Relaxed structures: Tl2S2Te

Films of Tl2S2Te with (110) faces were cut to different thicknesses. Each has the bulk's composition, and bare surfaces. Indices refer to the conventional cell of the ordered crystal (Cmc21). The in-plane lattice was held at the bulk's, and all atoms relaxed.

Tl2S2Te (Cmc21), relaxed in PBEsol (Quantum ESPRESSO):
{"group": "Cmc2_1", "cell": {"a": 7.226, "b": 10.454, "c": 7.057}, "sites": [["S", "8b", 0.2482, 0.1609, 0.6862], ["Te", "4a", 0, 0.2612, 0.4159], ["Tl", "4a", 0, 0.0753, 0.0076], ["Tl", "4a", 0, 0.4118, 0.8506]]}

The (110) surface of Tl2S2Te (Cmc21), 5.9 Å film, relaxed in r2SCAN (VASP):
10
Lattice="6.4418 0 0 0 7.5427 0 0 0 18.0816" pbc="T T F"
Tl 0.195 0.396 6.207
S 3.254 0.817 6.545
Te 2.254 2.737 7.55
S 0.193 5.758 8.261
Tl 3.217 6.483 8.865
Tl 5.441 2.711 9.217
S 2.023 1.986 9.82
Te 6.404 6.509 10.532
S 5.404 4.588 11.536
Tl 2.021 4.167 11.875

The (110) surface of Tl2S2Te (Cmc21), 5.9 Å film, relaxed in PBEsol (Quantum ESPRESSO):
10
Lattice="6.3554 0 0 0 7.0546 0 0 0 18.0816" pbc="T T F"
Tl 0.144 0.389 6.229
S 3.217 0.764 6.514
Te 2.154 2.652 7.58
S 0.292 5.281 8.258
Tl 3.25 6.056 8.859
Tl 5.292 2.529 9.223
S 1.894 1.754 9.824
Te 0.032 6.18 10.501
S 5.325 4.291 11.567
Tl 2.042 3.916 11.852

The (110) surface of Tl2S2Te (Cmc21), 11.9 Å film, relaxed in r2SCAN (VASP):
20
Lattice="6.4418 0 0 0 7.5427 0 0 0 24.025" pbc="T T F"
Tl 6.359 0.312 5.92
S 2.962 0.798 6.266
Te 1.904 2.684 7.285
S 6.32 5.655 7.972
Tl 2.917 6.346 8.495
Tl 5.01 2.771 9.172
S 1.616 1.903 9.543
Te 6.113 6.745 10.115
S 4.844 5.048 11.305
Tl 1.272 3.89 11.899
Tl 3.16 0.119 12.126
S 6.03 1.277 12.72
Te 4.761 2.973 13.91
S 2.816 5.675 14.482
Tl 5.863 6.542 14.853
Tl 1.514 2.575 15.53
S 4.554 1.883 16.053
Te 2.528 6.456 16.74
S 1.47 4.57 17.759
Tl 4.515 4.083 18.105

The (110) surface of Tl2S2Te (Cmc21), 11.9 Å film, relaxed in PBEsol (Quantum ESPRESSO):
20
Lattice="6.3554 0 0 0 7.0546 0 0 0 24.025" pbc="T T F"
Tl 6.091 0.249 6.021
S 2.798 0.759 6.296
Te 1.65 2.594 7.375
S 6.221 5.227 8.099
Tl 2.811 5.988 8.59
Tl 4.773 2.644 9.038
S 1.356 1.684 9.62
Te 5.963 6.406 10.288
S 4.593 4.563 11.328
Tl 1.292 3.7 11.867
Tl 3.081 0.172 12.158
S 6.135 1.036 12.697
Te 4.765 2.879 13.737
S 3.017 5.211 14.405
Tl 5.955 6.171 14.987
Tl 1.562 2.461 15.435
S 4.507 1.7 15.926
Te 2.723 6.121 16.65
S 1.575 4.286 17.729
Tl 4.637 3.776 18.004

The (110) surface of Tl2S2Te (Cmc21), 17.8 Å film, relaxed in r2SCAN (VASP):
30
Lattice="6.4418 0 0 0 7.5427 0 0 0 29.9684" pbc="T T F"
Tl 6.315 0.275 5.802
S 2.961 0.773 6.078
Te 1.906 2.661 7.088
S 6.311 5.71 7.932
Tl 2.881 6.421 8.392
Tl 4.982 2.928 9.029
S 1.556 1.844 9.324
Te 6.068 6.897 10.048
S 4.842 5.16 11.254
Tl 1.29 3.886 11.624
Tl 2.852 7.531 12.094
S 6.209 1.384 12.564
Te 4.572 2.838 13.621
S 2.467 5.379 14.304
Tl 5.61 6.197 14.35
Tl 1.038 2.426 15.618
S 4.181 1.608 15.665
Te 2.076 6.609 16.347
S 0.439 5.155 17.404
Tl 3.796 3.76 17.875
Tl 5.358 0.115 18.345
S 1.806 1.389 18.715
Te 0.58 3.126 19.92
S 5.092 5.615 20.644
Tl 1.666 6.699 20.94
Tl 3.767 2.65 21.576
S 0.337 1.939 22.036
Te 4.742 6.432 22.88
S 3.687 4.544 23.89
Tl 0.333 4.047 24.167

The (110) surface of Tl2S2Te (Cmc21), 17.8 Å film, relaxed in PBEsol (Quantum ESPRESSO):
30
Lattice="6.3554 0 0 0 7.0546 0 0 0 29.9684" pbc="T T F"
Tl 5.947 0.216 5.925
S 2.671 0.748 6.165
Te 1.514 2.572 7.249
S 6.098 5.231 8.023
Tl 2.677 5.979 8.467
Tl 4.618 2.691 8.964
S 1.235 1.636 9.487
Te 5.812 6.488 10.184
S 4.436 4.635 11.25
Tl 1.089 3.701 11.679
Tl 2.752 0.034 12.118
S 5.942 1.149 12.529
Te 4.365 2.847 13.551
S 2.542 5.034 14.319
Tl 5.577 5.995 14.58
Tl 0.981 2.468 15.388
S 4.017 1.507 15.649
Te 2.194 6.375 16.418
S 0.617 4.676 17.44
Tl 3.806 3.562 17.851
Tl 5.47 0.174 18.29
S 2.123 1.108 18.719
Te 0.746 2.96 19.785
S 5.324 5.163 20.482
Tl 1.941 6.219 21.005
Tl 3.882 2.451 21.502
S 0.461 1.703 21.946
Te 5.045 6.099 22.719
S 3.887 4.275 23.803
Tl 0.612 3.743 24.044
